Relaxed structures from a DFT study of cyclo[CH(Si)CHCHCHCH] adsorbed on Sc/Si-terminated ScSi(010) (axes c < a < b)

They can include metastable forms and reference structures, such as a clean host or a free molecule. Learned potentials proposed many of the starting structures, and made any amorphous part.

A slab (C5H5Sc32Si33), relaxed in rev-vdW-DF2 with the first 32 atoms held:
75
Lattice="10.8048 0 0 -0.896 10.7675 0 0 0 25" pbc="T T F"
Sc 0.619 0.673 6
Sc 6.022 0.673 6
Sc 3.096 3.365 6
Sc 8.499 3.365 6
Sc 0.171 6.057 6
Sc 5.574 6.057 6
Sc 2.648 8.749 6
Sc 8.051 8.749 6
Si 3.321 0.673 6.562
Si 8.723 0.673 6.562
Si 0.395 3.365 6.562
Si 5.798 3.365 6.562
Si 2.873 6.057 6.562
Si 8.275 6.057 6.562
Si -0.053 8.749 6.562
Si 5.35 8.749 6.562
Si 4.559 2.019 8.182
Si 9.961 2.019 8.182
Si 1.634 4.711 8.182
Si 7.036 4.711 8.182
Si 4.111 7.403 8.182
Si 9.514 7.403 8.182
Si 1.186 10.095 8.182
Si 6.588 10.095 8.182
Sc 1.858 2.019 8.744
Sc 7.26 2.019 8.744
Sc 4.335 4.711 8.744
Sc 9.738 4.711 8.744
Sc 1.41 7.403 8.744
Sc 6.812 7.403 8.744
Sc 3.887 10.095 8.744
Sc 9.289 10.095 8.744
Sc 4.562 2.006 10.936
Sc 9.94 2.024 10.931
Sc 1.631 4.71 10.938
Sc 7.051 4.722 10.94
Sc 4.111 7.42 10.938
Sc 9.516 7.403 10.935
Sc 6.595 10.099 10.92
Sc 1.199 10.084 10.956
Si 1.82 1.981 11.472
Si 7.246 2.035 11.488
Si 4.364 4.741 11.485
Si 9.732 4.715 11.51
Si 1.42 7.409 11.517
Si 6.808 7.402 11.499
Si 3.882 10.093 11.518
Si 9.303 10.102 11.495
Si 3.092 3.334 12.918
Si 6.082 0.657 13.068
Si 0.169 6.071 13.146
Si 0.634 0.669 13.165
Si 8.457 3.364 13.18
Si 5.591 6.059 13.165
Si 8.058 8.747 13.158
Si 2.647 8.755 13.176
Sc 8.737 0.671 13.562
Sc 0.398 3.378 13.626
Sc 8.281 6.06 13.589
Sc -0.053 8.757 13.587
Sc 5.358 8.766 13.584
Sc 5.685 3.289 13.715
Sc 2.889 6.011 13.676
Sc 3.451 0.801 13.939
Si 2.651 3.744 15.169
C 4.82 1.794 15.748
H 5.728 2.398 15.937
H 4.86 10.514 15.95
C 4.86 0.363 15.964
C 3.479 2.285 16.261
C 2.667 10.692 16.326
C 2.691 1.01 16.377
H 2.386 9.648 16.468
H 1.635 0.975 16.635
H 3.559 2.777 17.256

A slab (C5H5Sc32Si33), relaxed in rev-vdW-DF2 with the first 32 atoms held:
75
Lattice="10.8048 0 0 -0.896 10.7675 0 0 0 25" pbc="T T F"
Sc 0.619 0.673 6
Sc 6.022 0.673 6
Sc 3.096 3.365 6
Sc 8.499 3.365 6
Sc 0.171 6.057 6
Sc 5.574 6.057 6
Sc 2.648 8.749 6
Sc 8.051 8.749 6
Si 3.321 0.673 6.562
Si 8.723 0.673 6.562
Si 0.395 3.365 6.562
Si 5.798 3.365 6.562
Si 2.873 6.057 6.562
Si 8.275 6.057 6.562
Si -0.053 8.749 6.562
Si 5.35 8.749 6.562
Si 4.559 2.019 8.182
Si 9.961 2.019 8.182
Si 1.634 4.711 8.182
Si 7.036 4.711 8.182
Si 4.111 7.403 8.182
Si 9.514 7.403 8.182
Si 1.186 10.095 8.182
Si 6.588 10.095 8.182
Sc 1.858 2.019 8.744
Sc 7.26 2.019 8.744
Sc 4.335 4.711 8.744
Sc 9.738 4.711 8.744
Sc 1.41 7.403 8.744
Sc 6.812 7.403 8.744
Sc 3.887 10.095 8.744
Sc 9.289 10.095 8.744
Sc 4.583 2.022 10.938
Sc 9.957 2.023 10.934
Sc 1.636 4.731 10.936
Sc 7.043 4.705 10.932
Sc 4.105 7.408 10.933
Sc 9.513 7.378 10.939
Sc 1.181 10.099 10.946
Sc 6.568 10.09 10.936
Si 7.274 2.005 11.506
Si 1.887 2.054 11.485
Si 4.332 4.712 11.488
Si 9.752 4.698 11.507
Si 1.404 7.405 11.509
Si 6.811 7.404 11.488
Si 3.884 10.1 11.508
Si 9.257 10.062 11.485
Si 0.587 0.703 12.957
Si 8.495 3.367 13.112
Si 2.649 8.748 13.145
Si 6.041 0.676 13.175
Si 3.1 3.386 13.157
Si 0.169 6.037 13.176
Si 5.569 6.061 13.151
Si 8.03 8.742 13.157
Sc 3.308 0.685 13.639
Sc 5.802 3.374 13.561
Sc 2.874 6.066 13.575
Sc 8.266 6.051 13.561
Sc 5.341 8.746 13.575
Sc -0.065 8.761 13.64
Sc 8.766 0.679 13.703
Sc 0.391 3.321 13.704
Si 1.111 0.226 15.177
H 7.649 2.251 16.077
H 9.46 4.275 16.074
C 8.727 2.133 16.192
C 9.697 3.218 16.19
C 9.39 0.951 16.432
C 0.142 2.69 16.426
C 0.035 1.22 16.557
H 1.069 3.247 16.576
H 8.046 10.734 16.577
H 0.506 0.803 17.462

A slab (C5H5Sc32Si33), relaxed in rev-vdW-DF2 with the first 32 atoms held:
75
Lattice="10.8048 0 0 -0.896 10.7675 0 0 0 25" pbc="T T F"
Sc 0.619 0.673 6
Sc 6.022 0.673 6
Sc 3.096 3.365 6
Sc 8.499 3.365 6
Sc 0.171 6.057 6
Sc 5.574 6.057 6
Sc 2.648 8.749 6
Sc 8.051 8.749 6
Si 3.321 0.673 6.562
Si 8.723 0.673 6.562
Si 0.395 3.365 6.562
Si 5.798 3.365 6.562
Si 2.873 6.057 6.562
Si 8.275 6.057 6.562
Si -0.053 8.749 6.562
Si 5.35 8.749 6.562
Si 4.559 2.019 8.182
Si 9.961 2.019 8.182
Si 1.634 4.711 8.182
Si 7.036 4.711 8.182
Si 4.111 7.403 8.182
Si 9.514 7.403 8.182
Si 1.186 10.095 8.182
Si 6.588 10.095 8.182
Sc 1.858 2.019 8.744
Sc 7.26 2.019 8.744
Sc 4.335 4.711 8.744
Sc 9.738 4.711 8.744
Sc 1.41 7.403 8.744
Sc 6.812 7.403 8.744
Sc 3.887 10.095 8.744
Sc 9.289 10.095 8.744
Sc 4.564 2.014 10.946
Sc 9.982 2.023 10.936
Sc 1.641 4.705 10.933
Sc 7.037 4.734 10.938
Sc 4.109 7.381 10.936
Sc 9.507 7.408 10.932
Sc 1.162 10.091 10.938
Sc 6.593 10.09 10.934
Si 1.861 2.013 11.509
Si 7.293 2.05 11.485
Si 4.341 4.708 11.508
Si 9.739 4.708 11.488
Si 1.412 7.401 11.488
Si 6.798 7.415 11.506
Si 3.858 10.059 11.485
Si 9.276 10.108 11.506
Si 6.055 0.642 12.956
Si 3.096 3.365 13.145
Si 8.054 8.745 13.112
Si 0.6 0.669 13.176
Si 8.52 3.37 13.156
Si 0.176 6.052 13.151
Si 5.576 6.076 13.176
Si 2.645 8.727 13.156
Sc 3.334 0.661 13.64
Sc 0.404 3.367 13.575
Sc 5.811 3.352 13.64
Sc 2.871 6.048 13.575
Sc 8.284 6.061 13.561
Sc -0.057 8.739 13.561
Sc 8.68 0.665 13.703
Sc 5.353 8.791 13.703
Si 5.536 1.121 15.176
H 7.039 7.812 16.077
H 8.89 9.8 16.074
C 6.824 8.875 16.19
C 7.815 9.94 16.188
C 8.072 0.368 16.423
C 5.586 9.428 16.428
C 6.618 0.128 16.554
H 8.542 1.343 16.57
H 4.647 8.891 16.577
H 6.16 0.558 17.461

A slab (C5H5Sc32Si33), relaxed in rev-vdW-DF2 with the first 32 atoms held:
75
Lattice="10.8048 0 0 -0.896 10.7675 0 0 0 25" pbc="T T F"
Sc 0.619 0.673 6
Sc 6.022 0.673 6
Sc 3.096 3.365 6
Sc 8.499 3.365 6
Sc 0.171 6.057 6
Sc 5.574 6.057 6
Sc 2.648 8.749 6
Sc 8.051 8.749 6
Si 3.321 0.673 6.562
Si 8.723 0.673 6.562
Si 0.395 3.365 6.562
Si 5.798 3.365 6.562
Si 2.873 6.057 6.562
Si 8.275 6.057 6.562
Si -0.053 8.749 6.562
Si 5.35 8.749 6.562
Si 4.559 2.019 8.182
Si 9.961 2.019 8.182
Si 1.634 4.711 8.182
Si 7.036 4.711 8.182
Si 4.111 7.403 8.182
Si 9.514 7.403 8.182
Si 1.186 10.095 8.182
Si 6.588 10.095 8.182
Sc 1.858 2.019 8.744
Sc 7.26 2.019 8.744
Sc 4.335 4.711 8.744
Sc 9.738 4.711 8.744
Sc 1.41 7.403 8.744
Sc 6.812 7.403 8.744
Sc 3.887 10.095 8.744
Sc 9.289 10.095 8.744
Sc 4.547 2.023 10.938
Sc 9.975 2.019 10.938
Sc 1.653 4.705 10.938
Sc 7.037 4.723 10.938
Sc 4.115 7.378 10.942
Sc 9.508 7.42 10.938
Sc 1.162 10.096 10.942
Sc 6.595 10.082 10.937
Si 1.857 2.013 11.521
Si 7.285 2.043 11.459
Si 4.352 4.696 11.53
Si 9.748 4.721 11.459
Si 1.41 7.402 11.482
Si 6.808 7.399 11.52
Si 3.865 10.07 11.484
Si 9.275 10.109 11.529
Si 6.037 0.687 12.965
Si 8.517 3.382 13.066
Si 0.173 6.057 13.145
Si 2.629 8.727 13.127
Si 0.593 0.676 13.193
Si 3.111 3.358 13.169
Si 5.581 6.029 13.193
Si 8.044 8.761 13.168
Sc 3.349 0.656 13.649
Sc 0.392 3.377 13.562
Sc 2.868 6.057 13.583
Sc 8.289 6.053 13.562
Sc -0.05 8.742 13.583
Sc 5.332 8.773 13.649
Sc 8.636 0.698 13.715
Sc 5.832 3.278 13.717
Si 5.535 0.14 15.219
H 9.616 2.548 16.046
H 7.625 4.393 16.053
C 8.554 2.33 16.166
C 7.488 3.317 16.17
C 8.012 1.094 16.442
C 6.299 2.68 16.448
H 8.556 0.162 16.611
C 6.548 1.231 16.597
H 5.329 3.151 16.623
H 6.129 0.775 17.507

A slab (C5H5Sc32Si33), relaxed in rev-vdW-DF2 with the first 32 atoms held:
75
Lattice="10.8048 0 0 -0.896 10.7675 0 0 0 25" pbc="T T F"
Sc 0.619 0.673 6
Sc 6.022 0.673 6
Sc 3.096 3.365 6
Sc 8.499 3.365 6
Sc 0.171 6.057 6
Sc 5.574 6.057 6
Sc 2.648 8.749 6
Sc 8.051 8.749 6
Si 3.321 0.673 6.562
Si 8.723 0.673 6.562
Si 0.395 3.365 6.562
Si 5.798 3.365 6.562
Si 2.873 6.057 6.562
Si 8.275 6.057 6.562
Si -0.053 8.749 6.562
Si 5.35 8.749 6.562
Si 4.559 2.019 8.182
Si 9.961 2.019 8.182
Si 1.634 4.711 8.182
Si 7.036 4.711 8.182
Si 4.111 7.403 8.182
Si 9.514 7.403 8.182
Si 1.186 10.095 8.182
Si 6.588 10.095 8.182
Sc 1.858 2.019 8.744
Sc 7.26 2.019 8.744
Sc 4.335 4.711 8.744
Sc 9.738 4.711 8.744
Sc 1.41 7.403 8.744
Sc 6.812 7.403 8.744
Sc 3.887 10.095 8.744
Sc 9.289 10.095 8.744
Sc 4.582 2.025 10.934
Sc 9.933 1.997 10.913
Sc 1.637 4.725 10.912
Sc 4.105 7.442 10.946
Sc 1.182 10.067 10.94
Sc 7.061 4.708 10.96
Sc 9.516 7.384 10.95
Sc 6.57 10.103 10.95
Si 1.83 1.994 11.439
Si 4.37 4.764 11.444
Si 7.255 2.016 11.514
Si 9.753 4.691 11.504
Si 1.414 7.397 11.542
Si 6.811 7.4 11.498
Si 9.284 10.077 11.496
Si 3.87 10.128 11.564
Si 3.159 3.355 12.85
Si 0.614 0.654 13.125
Si 8.532 3.333 13.084
Si 5.545 6.078 13.113
Si 6.011 0.762 13.205
Si 0.153 6.038 13.17
Si 8.042 8.723 13.178
Si 2.635 8.759 13.215
Sc 8.735 0.659 13.587
Sc 0.518 3.349 13.642
Sc 8.232 5.99 13.649
Sc -0.07 8.739 13.602
Sc 5.346 8.777 13.591
Sc 3.297 0.812 13.703
Sc 2.847 5.936 13.681
Sc 5.825 3.572 14.331
Si 2.935 3.316 15.108
H 8.625 4.949 15.772
C 7.63 4.52 15.957
H 8.175 2.352 16.138
C 7.424 3.133 16.239
C 6.448 5.215 16.334
H 6.294 6.29 16.284
C 6.121 2.982 16.753
C 5.512 4.269 16.798
H 5.654 2.048 17.057
H 4.514 4.49 17.16
